Relaxed structures: Cmc21 Si2N2O(100) on Pbcm PbO(100)

1 cell of Si2N2O(100) on 1 of PbO(100), with [001] along [001]; the film is strained by +0.2% and −2.6% in the plane and +0.4% along its normal. The learned potential PET-MAD placed the film on the substrate, for up to three pairs of terminations. DFT then relaxed up to 6 Å on each side of the interface, with the rest of the substrate held and the rest of the film rigid, and the same atoms of each slab alone.

The interface (20 N, 26 O, 16 Pb and 20 Si atoms), relaxed in r2SCAN+rVV10:
82
Lattice="4.724 0 0 0 5.5022 0 0 0 57.6" pbc="T T F"
Pb 3.555 2.788 6.593
Pb 1.193 5.42 6.591
O 1.194 3.232 7.156
O 3.555 4.978 7.155
O 1.192 0.485 8.746
O 3.557 2.225 8.749
Pb 3.558 0.038 9.31
Pb 1.196 2.67 9.314
Pb 3.543 2.809 12.522
Pb 1.181 5.444 12.522
O 1.181 3.254 13.092
O 3.543 4.999 13.092
O 1.181 0.503 14.684
O 3.543 2.248 14.684
Pb 3.543 0.058 15.254
Pb 1.181 2.693 15.254
Pb 3.543 2.809 18.437
Pb 1.181 5.444 18.437
O 1.181 3.254 19.007
O 3.543 4.999 19.007
O 1.181 0.503 20.599
O 3.543 2.248 20.599
Pb 3.543 0.058 21.169
Pb 1.181 2.693 21.169
Pb 1.139 5.005 24.32
Pb 3.491 2.365 24.418
O 3.592 4.566 24.758
O 1.208 2.852 25.115
O 1.201 0.096 26.473
O 3.594 1.793 26.549
Pb 3.476 4.974 27.028
Pb 1.066 2.123 27.221
O 4.528 0.689 28.816
Si 4.005 1.068 30.238
Si 1.567 2.724 30.179
N 2.319 1.241 30.572
N 4.66 2.646 30.585
N 2.311 4.007 31.043
N 4.634 5.405 31.364
Si 1.592 0.008 31.54
Si 3.949 3.852 31.558
O 1.957 0.249 33.105
O 4.166 3.373 33.095
Si 3.948 3.746 34.658
Si 1.586 5.417 34.658
N 2.288 3.887 35.016
N 4.649 5.277 35.012
N 2.289 1.137 35.633
N 4.649 2.526 35.638
Si 3.948 0.995 35.992
Si 1.586 2.666 35.992
O 4.234 0.648 37.552
O 1.875 3.01 37.553
Si 3.948 0.995 39.113
Si 1.586 2.666 39.113
N 2.288 1.136 39.47
N 4.649 2.526 39.467
N 2.289 3.888 40.088
N 4.649 5.277 40.093
Si 3.948 3.746 40.447
Si 1.586 5.417 40.447
O 1.875 0.259 42.008
O 4.234 3.399 42.007
Si 3.948 3.746 43.568
Si 1.586 5.417 43.568
N 2.288 3.887 43.925
N 4.649 5.277 43.922
N 2.289 1.137 44.543
N 4.649 2.526 44.548
Si 3.948 0.995 44.902
Si 1.586 2.666 44.902
O 4.263 0.66 46.46
O 1.849 3.025 46.461
Si 3.93 0.965 48.023
Si 1.611 2.608 48.016
N 2.275 1.082 48.317
N 4.673 2.485 48.414
Si 3.912 3.827 49.005
N 2.281 3.864 48.969
N 4.693 5.271 48.989
Si 1.638 5.465 49.551
O 1.971 0.247 51.003

The strained slab of Cmc21 Si2N2O(100) alone (20 N, 10 O and 20 Si atoms), relaxed in r2SCAN+rVV10:
50
Lattice="4.724 0 0 0 5.5022 0 0 0 35.84" pbc="T T F"
O 4.348 0.572 6.717
Si 4.006 0.912 8.154
N 2.341 1.118 8.722
N 4.648 2.518 8.719
Si 1.554 2.557 8.677
N 2.32 3.901 9.271
N 4.645 5.303 9.405
Si 3.98 3.77 9.681
Si 1.579 5.418 9.675
O 1.922 0.212 11.238
O 4.217 3.336 11.234
Si 3.957 3.706 12.795
Si 1.596 5.376 12.794
N 4.659 5.237 13.149
N 2.298 3.846 13.152
N 2.298 1.097 13.769
N 4.659 2.486 13.774
Si 3.957 0.954 14.128
Si 1.595 2.626 14.128
O 4.243 0.608 15.689
O 1.884 2.97 15.689
Si 3.957 0.954 17.249
Si 1.596 2.625 17.249
N 2.298 1.095 17.607
N 4.659 2.485 17.603
N 2.298 3.848 18.224
N 4.659 5.237 18.229
Si 3.957 3.705 18.583
Si 1.595 5.377 18.583
O 1.884 0.219 20.144
O 4.243 3.359 20.143
Si 3.957 3.706 21.704
Si 1.596 5.376 21.704
N 2.298 3.846 22.061
N 4.659 5.237 22.058
N 2.298 1.097 22.679
N 4.659 2.486 22.684
Si 3.957 0.954 23.038
Si 1.595 2.626 23.038
O 4.272 0.619 24.596
O 1.858 2.984 24.597
Si 3.939 0.924 26.16
Si 1.621 2.568 26.152
N 2.285 1.042 26.453
N 4.682 2.444 26.551
N 2.29 3.824 27.105
Si 3.922 3.787 27.141
N 4.702 5.231 27.125
Si 1.648 5.424 27.687
O 1.981 0.207 29.14
